Relaxed crystal structures

RbCON4H (P-1), relaxed in r2SCAN:
{"group": "P-1", "cell": {"a": 4.915, "b": 7.229, "c": 7.422, "alpha": 64.53, "beta": 72.02, "gamma": 89.63}, "sites": [["Rb", "2i", 0.1153, 0.423, 0.2711], ["C", "2i", 0.3811, 0.9153, 0.7825], ["O", "2i", 0.3359, 0.7251, 0.836], ["N", "2i", 0.1846, 0.0502, 0.7543], ["N", "2i", 0.3085, 0.2418, 0.6968], ["N", "2i", 0.3706, 0.9677, 0.2604], ["N", "2i", 0.4264, 0.7723, 0.3107], ["H", "2i", -0.0297, 0.0241, 0.7642]]}

RbOCN (P4mm), relaxed in r2SCAN:
{"group": "P4mm", "cell": {"a": 3.715, "c": 5.53}, "sites": [["Rb", "1a", 0, 0, 0], ["N", "1b", 0.5, 0.5, 0.2717], ["C", "1b", 0.5, 0.5, 0.4862], ["O", "1b", 0.5, 0.5, 0.7066]]}

RbCN (R3m), relaxed in r2SCAN:
{"group": "R3m", "cell": {"a": 5.505, "c": 7.467}, "sites": [["Rb", "3a", 0, 0, 0], ["C", "3a", 0, 0, 0.4356], ["N", "3a", 0, 0, 0.5923]]}

RbCN (R3m), relaxed in PBEsol:
{"group": "R3m", "cell": {"a": 5.458, "c": 7.383}, "sites": [["Rb", "3a", 0, 0, 0], ["C", "3a", 0, 0, 0.4331], ["N", "3a", 0, 0, 0.5925]]}

RbSc(CN2)2 (R-3m), relaxed in r2SCAN:
{"group": "R-3m", "cell": {"a": 3.482, "c": 33.266}, "sites": [["Sc", "3a", 0, 0, 0], ["Rb", "3b", 0, 0, 0.5], ["N", "6c", 0, 0, 0.3014], ["C", "6c", 0, 0, 0.2627], ["N", "6c", 0, 0, 0.2272]]}

RbAl(CN2)2 (I4/mcm), relaxed in r2SCAN:
{"group": "I4/mcm", "cell": {"a": 7.541, "c": 9.36}, "sites": [["Rb", "4a", 0, 0, 0.25], ["Al", "4b", 0, 0.5, 0.25], ["C", "8h", 0.1358, 0.6358, 0], ["N", "16l", 0.1382, 0.6382, 0.1305]]}

Rb2Be3(CN2)4 (C222), relaxed in r2SCAN:
{"group": "C222", "cell": {"a": 4.808, "b": 11.82, "c": 8.666}, "sites": [["Rb", "4k", 0.25, 0.25, 0.6912], ["Be", "2a", 0, 0, 0], ["Be", "2b", 0, 0.5, 0], ["Be", "2d", 0, 0, 0.5], ["N", "8l", 0.2532, 0.071, 0.1068], ["C", "8l", 0.2301, 0.0783, 0.2492], ["N", "8l", 0.1987, 0.0891, 0.3861]]}

BeCN2 (Cmme), relaxed in r2SCAN:
{"group": "Cmme", "cell": {"a": 4.688, "b": 8.639, "c": 4.596}, "sites": [["Be", "4a", 0.25, 0, 0], ["C", "4g", 0, 0.25, 0.189], ["N", "8m", 0, 0.109, 0.186]]}

Rb2Be3(CN2)4 (C2), relaxed in r2SCAN:
{"group": "C2", "cell": {"a": 12.462, "b": 4.756, "c": 8.732, "beta": 107.19}, "sites": [["Rb", "4c", 0.2492, 0, 0.7283], ["Be", "2a", 0, 0.2506, 0], ["Be", "2a", 0, 0.7548, 0], ["Be", "2b", 0, 0.3095, 0.5], ["C", "4c", 0.0754, 0.0469, 0.2819], ["C", "4c", 0.082, 0.5009, 0.792], ["N", "4c", 0.069, 0.999, 0.139], ["N", "4c", 0.0759, 0.505, 0.932], ["N", "4c", 0.0864, 0.1104, 0.4184], ["N", "4c", 0.0893, 0.494, 0.658]]}
